Relaxed point defects in LaZnGeO (P4/nmm)

Each is one defect in a periodic cell, named by the atoms that it adds and removes. Nearby atoms may have rearranged, and its site needn't be the most stable one. Unless it was free, the lattice is the bulk crystal's, which may come from another functional.

One O vacancy (Ge16La16O15Zn16), relaxed in r2SCAN:
63
Lattice="-8.2318 -8.2318 0 0 8.2318 9.0427 -16.4636 16.4636 18.0853" pbc="T T T"
La -7.198 -3.097 3.321
La -3.107 1.029 3.306
O -9.261 -3.087 4.521
O -7.206 -1.032 4.521
O -5.145 1.029 4.521
O -3.084 3.09 4.521
La -9.271 -1.024 5.721
La -5.145 3.067 5.737
Ge -11.413 1.029 7.468
Ge -7.244 1.029 7.555
Ge -7.199 5.119 7.551
Ge -3.091 5.119 7.551
Zn -9.336 1.029 9
Zn -11.311 3.063 9.013
Zn -9.261 5.145 9.043
Zn -7.21 7.227 9.013
Zn -3.079 7.227 9.013
Zn -13.377 1.029 9.114
Zn -7.178 3.095 9.072
Zn -5.145 5.07 9.086
Ge -13.377 3.128 10.53
Ge -9.286 3.083 10.535
Ge -9.235 7.207 10.535
Ge -5.145 7.161 10.53
La -11.148 9.261 12.225
La -7.183 9.261 12.348
La -15.43 5.155 12.364
La -11.323 5.155 12.364
O -17.493 5.145 13.564
O -13.377 5.136 13.578
O -15.351 7.287 13.564
O -11.402 7.287 13.564
O -9.252 9.261 13.55
O -11.402 11.235 13.564
O -7.206 11.322 13.564
La -17.483 7.207 14.764
La -9.271 11.314 14.764
La -13.377 7.033 14.903
La -13.377 11.489 14.903
Ge -15.34 9.261 16.511
Ge -19.509 9.261 16.598
Ge -15.431 13.402 16.593
Ge -11.323 13.402 16.593
Zn -21.608 9.261 18.014
Zn -17.417 9.261 18.042
Zn -19.575 11.326 18.115
Zn -15.442 11.294 18.056
Zn -17.493 13.377 18.085
Zn -13.377 13.452 18.128
Zn -15.41 15.427 18.115
Zn -11.343 15.427 18.115
Ge -17.467 11.315 19.577
Ge -17.518 15.438 19.577
Ge -21.608 11.224 19.66
Ge -13.377 15.529 19.66
La -15.605 17.493 21.268
La -19.555 13.367 21.407
O -21.608 13.386 22.621
O -19.547 15.431 22.607
O -17.502 17.493 22.593
O -15.351 19.467 22.607
La -21.608 15.454 23.822
La -17.483 19.546 23.807
